Relaxed structures from a DFT study of Sn on Ti's site in TiN (Fm-3m)

They can include metastable forms and reference structures, such as a clean host or a free molecule. Learned potentials proposed many of the starting structures, and made any amorphous part.

A periodic cell (N64SnTi63), relaxed in PBEsol:
128
Lattice="0 8.4076 8.4076 8.4076 0 8.4076 8.4076 8.4076 0" pbc="T T T"
N 2.103 2.106 2.105
N 4.202 4.205 2.104
N 6.301 6.304 2.104
N 8.406 8.409 2.132
Ti 8.405 6.252 2.156
Ti 10.561 8.408 2.157
Ti 4.201 0.002 4.204
N 4.202 2.106 4.203
N 2.102 4.205 4.203
Ti 4.2 4.204 4.203
N 6.301 4.205 4.203
Ti 8.407 4.205 4.204
N 4.202 6.304 4.203
Ti 6.308 6.312 4.2
N 8.405 6.312 4.215
Ti 10.503 6.312 4.2
N 6.308 8.409 4.215
Ti 8.407 8.409 4.238
N 10.503 8.409 4.215
Ti 6.308 10.506 4.2
N 8.405 10.506 4.215
Ti 10.503 10.506 4.2
Ti 6.249 0.001 6.251
N 6.301 2.107 6.302
Ti 8.405 2.159 6.251
N 4.202 4.205 6.302
Ti 6.309 4.203 6.309
N 8.405 4.217 6.31
Ti 10.502 4.203 6.31
N 2.103 6.304 6.302
Ti 4.199 6.312 6.311
N 6.302 6.306 6.304
Ti 8.404 6.294 6.293
N 10.509 6.306 6.304
Ti 12.614 6.312 6.311
N 4.214 8.409 6.31
Ti 6.292 8.408 6.292
N 8.406 8.409 6.318
Ti 10.519 8.409 6.291
N 12.597 8.409 6.31
Ti 4.199 10.506 6.311
N 6.302 10.512 6.304
Ti 8.404 10.524 6.293
N 10.509 10.512 6.304
Ti 12.614 10.506 6.311
Ti 6.309 12.617 6.309
N 8.406 12.601 6.31
Ti 10.502 12.617 6.309
Sn 8.407 0.001 8.407
N 8.406 2.133 8.407
Ti 6.249 2.157 8.407
Ti 10.562 2.159 8.407
N 6.308 4.217 8.407
Ti 8.407 4.24 8.407
N 10.503 4.218 8.407
Ti 12.608 4.205 8.407
Ti 2.155 6.252 8.408
N 4.213 6.312 8.407
Ti 6.29 6.295 8.407
N 8.406 6.32 8.407
Ti 10.521 6.294 8.408
N 12.597 6.312 8.407
Ti 14.655 6.254 8.407
N 2.13 8.409 8.407
Ti 4.236 8.41 8.407
N 6.316 8.409 8.407
Ti 8.406 8.41 8.407
N 10.495 8.409 8.407
Ti 12.574 8.41 8.407
N 14.682 8.409 8.407
N 4.213 10.506 8.407
Ti 6.29 10.524 8.408
N 8.405 10.498 8.407
Ti 10.521 10.524 8.407
N 12.597 10.507 8.407
N 6.308 12.601 8.407
Ti 8.406 12.577 8.407
N 10.503 12.601 8.407
Ti 12.608 12.612 8.407
N 8.406 14.685 8.407
Ti 6.309 4.202 10.505
N 8.405 4.217 10.504
Ti 10.502 4.202 10.505
Ti 4.2 6.312 10.503
N 6.302 6.306 10.51
Ti 8.404 6.294 10.522
N 10.508 6.306 10.51
Ti 12.614 6.312 10.503
N 4.213 8.409 10.505
Ti 6.291 8.408 10.522
N 8.406 8.409 10.496
Ti 10.52 8.409 10.523
N 12.597 8.409 10.504
Ti 4.199 10.506 10.503
N 6.302 10.512 10.511
Ti 8.404 10.524 10.522
N 10.508 10.512 10.51
Ti 12.614 10.506 10.504
N 14.708 10.514 10.512
Ti 6.309 12.617 10.505
N 8.405 12.601 10.504
Ti 10.502 12.617 10.504
N 12.609 12.613 10.512
N 10.511 14.712 10.512
Ti 8.405 2.158 10.563
Ti 14.657 8.409 10.564
Ti 8.406 4.204 12.611
Ti 6.307 6.312 12.615
N 8.406 6.312 12.599
Ti 10.503 6.312 12.614
N 6.308 8.409 12.599
Ti 8.406 8.41 12.576
N 10.502 8.409 12.599
Ti 12.608 8.41 12.611
Ti 6.307 10.506 12.614
N 8.406 10.507 12.599
Ti 10.503 10.506 12.614
N 12.609 10.514 12.611
N 10.51 12.613 12.611
Ti 12.608 12.612 12.611
N 14.708 12.613 12.611
N 12.609 14.712 12.611
N 8.406 8.409 14.683
Ti 10.562 8.408 14.656
N 10.511 10.514 14.71
N 12.609 12.613 14.71
N 14.708 14.712 14.71
Ti 16.812 14.66 14.658
